Relaxed structures from a DFT study of these cases:
- an inhibitor layer of pyridine (bound by pyridine → C5H4N* + H*) on Cu2O(100) with 5.6 bridging OH per nm² (a model of copper's native oxide)
- a full inhibitor layer of pyridine (bound by pyridine → C5H4N* + H*) on Cu2O(100) with 5.6 bridging OH per nm² (a model of copper's native oxide)

They can include metastable forms and reference structures, such as a clean host or a free molecule. Learned potentials proposed many of the starting structures, and made any amorphous part.

A slab (C25Cu64H41N5O40), relaxed in r2SCAN+rVV10 with the first 56 atoms held:
175
Lattice="11.9648 0 0 0 11.9648 0 0 0 27.5" pbc="T T F"
H 2.984 0.804 6.008
H 8.967 0.816 6.012
H 5.975 3.802 6.002
H 11.955 3.81 6.005
H 2.991 6.791 6.003
H 8.97 6.787 6
H 5.982 9.79 6.003
H 11.963 9.783 6.015
O 5.976 2.989 6.521
O 11.957 2.994 6.521
O 2.989 5.976 6.522
O 8.971 5.975 6.521
O 5.98 8.975 6.521
O 11.962 8.967 6.53
O 2.984 11.954 6.526
O 8.966 11.963 6.525
Cu 1.565 0.014 7.71
Cu 4.402 0.014 7.711
Cu 7.549 0.019 7.711
Cu 10.384 0.017 7.71
Cu 1.411 3.013 7.706
Cu 4.558 3.011 7.706
Cu 7.394 3.013 7.707
Cu 10.54 3.014 7.707
Cu 1.57 6.001 7.706
Cu 4.406 5.999 7.708
Cu 7.552 5.999 7.706
Cu 10.388 6.001 7.708
Cu 1.416 8.988 7.714
Cu 4.563 8.997 7.706
Cu 7.397 8.995 7.708
Cu 10.542 8.988 7.713
O 5.975 0.001 8.656
O 2.984 2.989 8.651
O 8.967 2.991 8.653
O 5.98 5.982 8.652
O 11.962 5.983 8.652
O 2.992 8.972 8.655
O 8.968 8.971 8.656
O 11.957 11.963 8.655
Cu 2.983 1.487 9.713
Cu 5.978 1.505 9.71
Cu 8.969 1.488 9.714
Cu 11.959 1.503 9.708
Cu 2.985 4.491 9.708
Cu 5.98 4.481 9.716
Cu 8.97 4.493 9.71
Cu 11.96 4.482 9.714
Cu 2.989 7.469 9.715
Cu 5.978 7.486 9.708
Cu 8.969 7.469 9.718
Cu 11.961 7.485 9.71
Cu 2.986 10.476 9.71
Cu 5.977 10.463 9.717
Cu 8.969 10.476 9.71
Cu 11.958 10.46 9.715
O 0.013 2.987 10.8
O 5.979 2.992 10.817
O 3.122 5.981 10.776
O 8.847 5.976 10.799
O 5.951 8.97 10.786
O 11.872 8.968 10.793
O 3.043 11.961 10.769
O 9.027 11.962 10.778
Cu 10.446 5.904 11.717
Cu 1.563 5.973 11.716
Cu 7.529 0.028 11.842
Cu 10.538 0.006 11.838
Cu 4.57 0.097 11.808
Cu 7.543 2.983 11.828
Cu 1.431 9.032 11.837
Cu 4.429 9.016 11.829
Cu 10.326 8.992 11.823
Cu 1.546 11.959 11.836
Cu 4.433 2.945 11.872
Cu 10.466 2.947 11.87
Cu 1.528 2.954 11.888
Cu 4.57 5.898 11.901
Cu 7.411 8.991 11.899
Cu 7.396 5.884 11.971
O 0.04 5.852 12.709
O 6.047 0.101 12.914
O 2.934 9.145 12.895
O 0.066 11.95 12.921
O 2.98 2.947 12.972
O 9 2.951 12.991
O 8.878 9.004 12.988
O 5.939 5.833 13.102
Cu 9.246 7.193 13.508
Cu 11.819 7.442 13.627
Cu 3.237 10.872 13.629
Cu 6.213 1.758 13.727
Cu 11.868 4.316 13.715
Cu 5.508 7.546 13.741
Cu 11.758 10.318 13.732
Cu 9.068 10.752 13.691
Cu 9.007 1.197 13.77
Cu 2.979 1.312 13.813
Cu 11.963 1.621 13.786
Cu 9.142 4.644 13.826
Cu 2.74 7.57 13.832
Cu 5.85 10.444 13.763
H 1.848 5.591 14.674
O 6.325 3.246 14.773
H 7.146 6.745 14.827
O 11.463 8.84 14.775
Cu 5.361 5.095 14.857
O 5.721 9.012 14.946
O 11.758 3.008 15.038
H 7.239 3.348 15.075
O 2.369 6.293 15.092
C 9.189 6.014 15.156
C 3.214 0.057 15.267
C 8.092 6.877 15.341
C 9.097 11.892 15.302
H 1.394 10.822 15.376
H 11.254 0.086 15.526
H 4.916 9.115 15.47
H 0.589 3.05 15.59
H 0.073 8.7 15.568
H 6.961 11.673 15.626
H 5.056 1.128 15.713
H 10.139 2.999 15.912
C 2.325 11.101 15.876
H 11.164 5.649 15.955
C 10.31 11.883 16.044
C 4.324 0.406 16.075
C 10.248 6.225 16.067
C 7.942 11.678 16.093
O 9.25 3.002 16.331
H 1.625 7.44 16.25
N 8.08 7.853 16.28
H 7.272 8.481 16.258
H 8.997 2.071 16.362
Cu 3.483 4.832 16.433
H 3.99 7.524 16.647
C 5.213 5.736 16.7
O 1.106 8.051 16.821
H 1.666 8.829 17.035
C 10.165 7.161 17.095
N 2.513 10.502 17.063
H 2.807 1.911 17.177
H 6.646 4.186 17.198
C 4.801 7.011 17.16
C 9.082 8.008 17.156
C 2.041 3.919 17.281
N 10.424 11.713 17.361
C 4.455 11.865 17.359
C 1.981 2.525 17.506
C 6.266 5.17 17.464
C 8.045 11.47 17.464
H 0.823 5.688 17.689
C 0.923 4.61 17.764
H 10.986 7.308 17.782
C 3.554 10.901 17.798
H 9.128 3.87 17.922
H 8.992 8.824 17.858
H 5.245 0.247 18.014
C 0.899 1.889 18.109
H 7.165 11.284 18.068
C 9.301 11.503 18.055
H 0.852 0.814 18.223
C 5.388 7.602 18.272
N 11.845 3.985 18.353
C 11.795 2.654 18.52
N 6.874 5.747 18.505
H 10.97 4.485 18.615
H 5.051 8.565 18.639
O 9.239 4.327 18.778
H 8.437 4.904 18.847
H 3.656 10.438 18.775
C 6.428 6.942 18.911
H 10.887 2.266 18.958
H 9.416 11.359 19.126
H 6.926 7.376 19.773

A slab (C30Cu64H46N6O40), relaxed in r2SCAN+rVV10 with the first 56 atoms held:
186
Lattice="11.9648 0 0 0 11.9648 0 0 0 27.5" pbc="T T F"
H 2.984 0.804 6.008
H 8.967 0.816 6.012
H 5.975 3.802 6.002
H 11.955 3.81 6.005
H 2.991 6.791 6.003
H 8.97 6.787 6
H 5.982 9.79 6.003
H 11.963 9.783 6.015
O 5.976 2.989 6.521
O 11.957 2.994 6.521
O 2.989 5.976 6.522
O 8.971 5.975 6.521
O 5.98 8.975 6.521
O 11.962 8.967 6.53
O 2.984 11.954 6.526
O 8.966 11.963 6.525
Cu 1.565 0.014 7.71
Cu 4.402 0.014 7.711
Cu 7.549 0.019 7.711
Cu 10.384 0.017 7.71
Cu 1.411 3.013 7.706
Cu 4.558 3.011 7.706
Cu 7.394 3.013 7.707
Cu 10.54 3.014 7.707
Cu 1.57 6.001 7.706
Cu 4.406 5.999 7.708
Cu 7.552 5.999 7.706
Cu 10.388 6.001 7.708
Cu 1.416 8.988 7.714
Cu 4.563 8.997 7.706
Cu 7.397 8.995 7.708
Cu 10.542 8.988 7.713
O 5.975 0.001 8.656
O 2.984 2.989 8.651
O 8.967 2.991 8.653
O 5.98 5.982 8.652
O 11.962 5.983 8.652
O 2.992 8.972 8.655
O 8.968 8.971 8.656
O 11.957 11.963 8.655
Cu 2.983 1.487 9.713
Cu 5.978 1.505 9.71
Cu 8.969 1.488 9.714
Cu 11.959 1.503 9.708
Cu 2.985 4.491 9.708
Cu 5.98 4.481 9.716
Cu 8.97 4.493 9.71
Cu 11.96 4.482 9.714
Cu 2.989 7.469 9.715
Cu 5.978 7.486 9.708
Cu 8.969 7.469 9.718
Cu 11.961 7.485 9.71
Cu 2.986 10.476 9.71
Cu 5.977 10.463 9.717
Cu 8.969 10.476 9.71
Cu 11.958 10.46 9.715
O 0.06 2.989 10.803
O 6.006 2.988 10.812
O 3.074 5.981 10.771
O 8.812 5.976 10.78
O 5.929 8.968 10.792
O 11.872 8.973 10.796
O 3.072 11.959 10.776
O 9.03 11.963 10.784
Cu 10.4 5.913 11.69
Cu 1.506 5.984 11.699
Cu 1.575 0.008 11.846
Cu 4.594 0.012 11.834
Cu 10.553 0.054 11.836
Cu 7.579 2.938 11.811
Cu 1.431 9.014 11.846
Cu 10.318 9.002 11.82
Cu 4.467 2.916 11.872
Cu 1.588 2.977 11.883
Cu 10.538 2.953 11.911
Cu 4.535 5.899 11.864
Cu 7.367 5.882 11.932
Cu 4.418 8.956 11.861
Cu 7.394 8.988 11.903
Cu 7.541 11.927 11.868
O 11.935 5.891 12.674
O 0.087 0.09 12.92
O 2.92 9.042 12.935
O 3.031 2.924 12.991
O 9.029 2.921 12.986
O 5.912 5.822 13.043
O 8.865 9.008 12.986
O 6.063 11.893 12.957
Cu 9.222 7.198 13.507
Cu 11.78 7.483 13.596
Cu 3.213 10.797 13.62
Cu 6.174 1.635 13.672
Cu 11.784 10.408 13.713
Cu 9.147 10.754 13.681
Cu 9.016 1.205 13.814
Cu 3.047 1.289 13.838
Cu 0.221 1.743 13.784
Cu 0.122 4.428 13.789
Cu 9.274 4.598 13.808
Cu 2.569 7.445 13.809
Cu 5.443 7.481 13.799
Cu 5.803 10.292 13.847
H 7.177 3.504 14.544
O 6.254 3.212 14.595
Cu 5.17 5.021 14.683
O 11.462 8.909 14.728
H 7.147 6.513 14.795
O 1.92 6.131 14.915
O 0.133 3.097 15.104
H 2.621 5.481 15.078
C 9.252 5.973 15.116
O 5.632 8.885 15.077
C 3.299 0.007 15.255
C 8.079 6.733 15.306
C 9.249 11.901 15.294
H 11.356 0.453 15.404
H 1.437 10.832 15.379
H 0.051 8.749 15.531
H 0.987 3.182 15.553
H 4.803 8.981 15.565
H 5.193 0.988 15.705
H 7.195 11.343 15.729
C 2.419 11.015 15.825
H 11.276 5.801 15.895
C 10.493 0.079 15.956
C 4.462 0.25 16.032
C 10.307 6.284 16.009
H 10.46 3.075 16.149
C 8.203 11.439 16.126
H 1.443 7.315 16.182
H 7.114 8.252 16.239
N 7.968 7.681 16.275
C 4.966 5.547 16.484
O 9.596 3.183 16.592
H 3.24 6.801 16.725
H 7.132 2.359 16.794
H 6.883 4.508 16.777
O 1.044 7.991 16.78
H 1.698 8.716 16.909
N 2.666 10.288 16.931
H 9.38 2.347 17.039
C 10.136 7.201 17.049
C 8.959 7.914 17.146
H 2.427 1.294 17.164
C 6.085 5.076 17.237
C 4.156 6.456 17.187
C 4.666 11.563 17.238
N 10.727 11.807 17.251
Cu 4.412 3.75 17.376
C 8.449 11.116 17.453
C 1.922 2.142 17.605
C 3.773 10.57 17.622
C 2.508 3.407 17.7
H 10.96 7.432 17.711
H 0.221 0.949 17.838
C 6.938 2.274 17.864
H 8.795 8.693 17.874
H 5.512 11.815 17.866
N 0.668 1.87 18.037
H 9.258 4.192 18.048
C 9.716 11.318 17.978
H 7.648 10.768 18.097
C 1.667 4.364 18.314
C 5.686 2.659 18.365
H 2.014 5.389 18.412
N 6.451 5.654 18.433
H 9.521 5.606 18.527
C 4.494 6.951 18.461
H 3.944 9.983 18.519
N 7.977 1.841 18.59
C 11.864 2.787 18.64
C 0.401 4.061 18.806
O 9.1 4.788 18.815
H 7.338 5.326 18.836
H 10.871 2.478 18.937
H 3.844 7.648 18.974
H 9.925 11.119 19.025
C 5.663 6.541 19.061
H 11.746 4.804 19.289
C 5.525 2.454 19.742
C 7.788 1.692 19.904
H 6.001 6.893 20.027
H 4.583 2.702 20.225
H 8.645 1.36 20.485
C 6.571 1.954 20.516
H 6.456 1.797 21.584

A slab (C30Cu64H46N6O40), relaxed in r2SCAN+rVV10 with the first 56 atoms held:
186
Lattice="11.9648 0 0 0 11.9648 0 0 0 27.5" pbc="T T F"
H 2.984 0.804 6.008
H 8.967 0.816 6.012
H 5.975 3.802 6.002
H 11.955 3.81 6.005
H 2.991 6.791 6.003
H 8.97 6.787 6
H 5.982 9.79 6.003
H 11.963 9.783 6.015
O 5.976 2.989 6.521
O 11.957 2.994 6.521
O 2.989 5.976 6.522
O 8.971 5.975 6.521
O 5.98 8.975 6.521
O 11.962 8.967 6.53
O 2.984 11.954 6.526
O 8.966 11.963 6.525
Cu 1.565 0.014 7.71
Cu 4.402 0.014 7.711
Cu 7.549 0.019 7.711
Cu 10.384 0.017 7.71
Cu 1.411 3.013 7.706
Cu 4.558 3.011 7.706
Cu 7.394 3.013 7.707
Cu 10.54 3.014 7.707
Cu 1.57 6.001 7.706
Cu 4.406 5.999 7.708
Cu 7.552 5.999 7.706
Cu 10.388 6.001 7.708
Cu 1.416 8.988 7.714
Cu 4.563 8.997 7.706
Cu 7.397 8.995 7.708
Cu 10.542 8.988 7.713
O 5.975 0.001 8.656
O 2.984 2.989 8.651
O 8.967 2.991 8.653
O 5.98 5.982 8.652
O 11.962 5.983 8.652
O 2.992 8.972 8.655
O 8.968 8.971 8.656
O 11.957 11.963 8.655
Cu 2.983 1.487 9.713
Cu 5.978 1.505 9.71
Cu 8.969 1.488 9.714
Cu 11.959 1.503 9.708
Cu 2.985 4.491 9.708
Cu 5.98 4.481 9.716
Cu 8.97 4.493 9.71
Cu 11.96 4.482 9.714
Cu 2.989 7.469 9.715
Cu 5.978 7.486 9.708
Cu 8.969 7.469 9.718
Cu 11.961 7.485 9.71
Cu 2.986 10.476 9.71
Cu 5.977 10.463 9.717
Cu 8.969 10.476 9.71
Cu 11.958 10.46 9.715
O 0.048 2.987 10.791
O 6.038 2.986 10.812
O 3.156 5.979 10.764
O 8.777 5.977 10.771
O 5.874 8.972 10.805
O 11.917 8.974 10.804
O 3.08 11.96 10.778
O 8.959 11.961 10.783
Cu 1.515 6.012 11.584
Cu 10.374 5.945 11.663
Cu 1.57 0.023 11.83
Cu 10.498 0.059 11.808
Cu 1.598 3.007 11.83
Cu 7.585 2.957 11.848
Cu 10.33 9.008 11.789
Cu 4.569 0.062 11.879
Cu 4.503 2.974 11.867
Cu 10.522 2.966 11.888
Cu 4.635 5.89 11.869
Cu 1.466 9.025 11.889
Cu 4.379 8.994 11.915
Cu 7.361 9.004 11.891
Cu 7.468 11.961 11.876
Cu 7.362 5.916 11.968
O 11.948 5.942 12.588
O 0.051 0.101 12.862
O 8.863 9.01 12.943
O 6.024 0.032 13.02
O 9.048 2.961 12.999
O 3.04 3.063 12.954
O 5.959 5.792 13.115
O 2.908 9.049 13.054
Cu 2.83 7.234 13.545
Cu 9.154 7.19 13.478
Cu 11.79 7.495 13.55
Cu 8.942 1.198 13.726
Cu 0.213 1.734 13.741
Cu 0.071 4.457 13.679
H 2.844 4.709 13.735
Cu 11.788 10.417 13.656
Cu 9.074 10.746 13.672
Cu 3.167 10.858 13.673
Cu 2.999 1.389 13.776
Cu 6.196 1.737 13.755
Cu 9.265 4.658 13.8
Cu 5.504 7.441 13.823
Cu 5.764 10.366 13.859
H 6.183 4.04 14.247
O 2.473 5.494 14.209
O 11.529 8.917 14.684
O 6.354 3.242 14.777
H 7.109 6.399 14.895
O 0.163 3.134 14.978
O 5.62 8.91 15.034
C 9.255 6.022 15.133
C 3.165 0.168 15.259
H 11.229 0.414 15.346
C 9.112 11.91 15.251
H 1.034 3.255 15.384
C 8.041 6.703 15.362
H 1.27 11.056 15.358
H 0.164 8.788 15.455
H 4.779 8.944 15.512
H 5.062 1.131 15.733
H 7.626 3.15 15.677
Cu 3.5 5.916 15.678
H 7.031 11.471 15.69
H 9.204 3.019 15.758
C 10.335 0.175 15.921
H 11.3 5.965 15.865
C 2.215 11.276 15.861
C 10.319 6.421 15.981
C 4.285 0.453 16.084
C 8.025 11.627 16.106
H 7.052 8.253 16.218
O 8.415 3.007 16.314
N 7.925 7.71 16.266
H 1.879 7.75 16.303
H 6.122 4.941 16.788
O 1.187 8.247 16.77
C 10.143 7.391 16.973
H 1.602 9.128 17.001
C 8.946 8.072 17.06
N 2.357 10.67 17.053
N 10.513 0.169 17.244
C 4.413 6.28 17.245
H 2.204 1.821 17.319
C 4.388 11.888 17.361
H 8.625 4.048 17.512
C 8.206 11.549 17.48
C 5.588 5.501 17.554
H 10.974 7.684 17.601
H 11.893 1.319 17.721
C 1.58 2.621 17.701
H 8.779 8.916 17.713
C 3.427 10.979 17.789
C 2.052 3.918 17.909
Cu 3.949 4.343 17.864
H 9.328 5.37 17.893
H 5.202 0.204 18.017
N 0.305 2.263 17.964
C 9.459 11.822 18.009
H 6.85 3.07 18.115
H 7.378 11.321 18.141
H 3.086 7.708 18.173
O 8.774 4.682 18.278
C 4.023 7.169 18.266
C 1.099 4.804 18.446
C 11.383 3.111 18.501
H 1.373 5.842 18.612
N 6.392 5.86 18.626
H 10.382 2.736 18.66
H 7.316 5.387 18.679
C 11.778 4.401 18.785
H 3.509 10.493 18.756
C 6.194 2.625 18.852
C 4.84 2.969 18.902
H 9.631 11.805 19.082
H 11.068 5.073 19.247
C 4.805 7.409 19.403
C 6.01 6.747 19.539
H 7.782 1.44 19.707
C 6.727 1.688 19.731
C 4.098 2.274 19.872
H 3.035 2.473 19.989
H 4.499 8.121 20.158
H 6.692 6.915 20.363
C 5.879 1.074 20.643
N 4.575 1.348 20.715
H 6.256 0.336 21.347

A slab (C10Cu64H26N2O40), relaxed in r2SCAN+rVV10 with the first 56 atoms held:
142
Lattice="11.9648 0 0 0 11.9648 0 0 0 27.5" pbc="T T F"
H 2.984 0.804 6.008
H 8.967 0.816 6.012
H 5.975 3.802 6.002
H 11.955 3.81 6.005
H 2.991 6.791 6.003
H 8.97 6.787 6
H 5.982 9.79 6.003
H 11.963 9.783 6.015
O 5.976 2.989 6.521
O 11.957 2.994 6.521
O 2.989 5.976 6.522
O 8.971 5.975 6.521
O 5.98 8.975 6.521
O 11.962 8.967 6.53
O 2.984 11.954 6.526
O 8.966 11.963 6.525
Cu 1.565 0.014 7.71
Cu 4.402 0.014 7.711
Cu 7.549 0.019 7.711
Cu 10.384 0.017 7.71
Cu 1.411 3.013 7.706
Cu 4.558 3.011 7.706
Cu 7.394 3.013 7.707
Cu 10.54 3.014 7.707
Cu 1.57 6.001 7.706
Cu 4.406 5.999 7.708
Cu 7.552 5.999 7.706
Cu 10.388 6.001 7.708
Cu 1.416 8.988 7.714
Cu 4.563 8.997 7.706
Cu 7.397 8.995 7.708
Cu 10.542 8.988 7.713
O 5.975 0.001 8.656
O 2.984 2.989 8.651
O 8.967 2.991 8.653
O 5.98 5.982 8.652
O 11.962 5.983 8.652
O 2.992 8.972 8.655
O 8.968 8.971 8.656
O 11.957 11.963 8.655
Cu 2.983 1.487 9.713
Cu 5.978 1.505 9.71
Cu 8.969 1.488 9.714
Cu 11.959 1.503 9.708
Cu 2.985 4.491 9.708
Cu 5.98 4.481 9.716
Cu 8.97 4.493 9.71
Cu 11.96 4.482 9.714
Cu 2.989 7.469 9.715
Cu 5.978 7.486 9.708
Cu 8.969 7.469 9.718
Cu 11.961 7.485 9.71
Cu 2.986 10.476 9.71
Cu 5.977 10.463 9.717
Cu 8.969 10.476 9.71
Cu 11.958 10.46 9.715
O 6.089 2.99 10.801
O 11.883 2.989 10.797
O 3.011 5.974 10.777
O 8.899 5.978 10.782
O 6.029 8.971 10.795
O 11.892 8.972 10.795
O 2.98 11.962 10.779
O 8.998 11.964 10.783
Cu 4.486 0.016 11.832
Cu 1.445 2.984 11.839
Cu 4.566 2.972 11.84
Cu 1.481 5.941 11.793
Cu 10.406 5.965 11.836
Cu 1.47 8.946 11.806
Cu 4.499 8.927 11.823
Cu 1.49 0.023 11.852
Cu 10.492 0.028 11.865
Cu 7.564 2.967 11.932
Cu 10.419 2.972 11.933
Cu 4.479 5.945 11.878
Cu 7.416 5.964 11.882
Cu 7.489 8.947 11.932
Cu 10.428 8.934 11.927
Cu 7.498 11.952 11.855
O 3.008 2.949 12.823
O 11.94 5.946 12.84
O 5.981 0.006 12.894
O 0.018 0.066 12.946
O 2.98 8.896 12.863
O 5.939 5.952 12.985
O 8.961 8.908 13.041
O 8.998 2.946 13.106
Cu 9.064 10.736 13.571
Cu 0.166 7.543 13.747
Cu 2.975 1.409 13.816
Cu 11.864 4.342 13.756
Cu 2.962 4.487 13.817
Cu 8.902 4.753 13.755
Cu 8.897 7.176 13.772
Cu 2.92 7.327 13.841
Cu 5.728 10.346 13.757
Cu 0.151 10.393 13.785
Cu 2.989 10.502 13.778
Cu 6.138 1.574 13.852
Cu 11.942 1.636 13.911
Cu 6.128 4.361 13.892
Cu 5.814 7.544 13.899
Cu 9.015 1.241 13.973
O 0.254 8.949 14.949
O 2.956 5.892 14.996
O 5.577 8.985 15.009
O 2.912 11.931 14.967
O 6.325 2.95 15.063
O 11.656 3.039 15.085
C 8.986 6.005 15.317
H 11.154 5.987 15.33
H 6.892 11.509 15.322
C 9.043 11.775 15.275
H 7.229 2.963 15.433
H 1.129 8.947 15.358
H 3.695 11.921 15.531
H 2.198 5.777 15.598
H 6.269 9.123 15.686
C 7.845 11.166 15.727
H 11.17 11.762 15.733
H 0.365 3.257 15.751
H 6.877 6.04 15.843
H 9.929 2.992 15.884
C 10.251 5.929 15.937
C 10.196 11.342 15.976
C 7.897 5.974 16.216
O 9.041 2.849 16.271
H 9.071 1.934 16.574
N 7.748 10.177 16.623
O 1.054 4.846 16.865
C 10.108 10.365 16.961
H 0.195 5.214 17.21
N 10.475 5.774 17.242
C 8.877 9.773 17.212
H 10.994 10.019 17.478
H 1.623 4.731 17.631
C 8.112 5.849 17.581
H 8.789 8.942 17.905
C 9.412 5.727 18.051
H 7.279 5.818 18.273
H 9.615 5.584 19.108
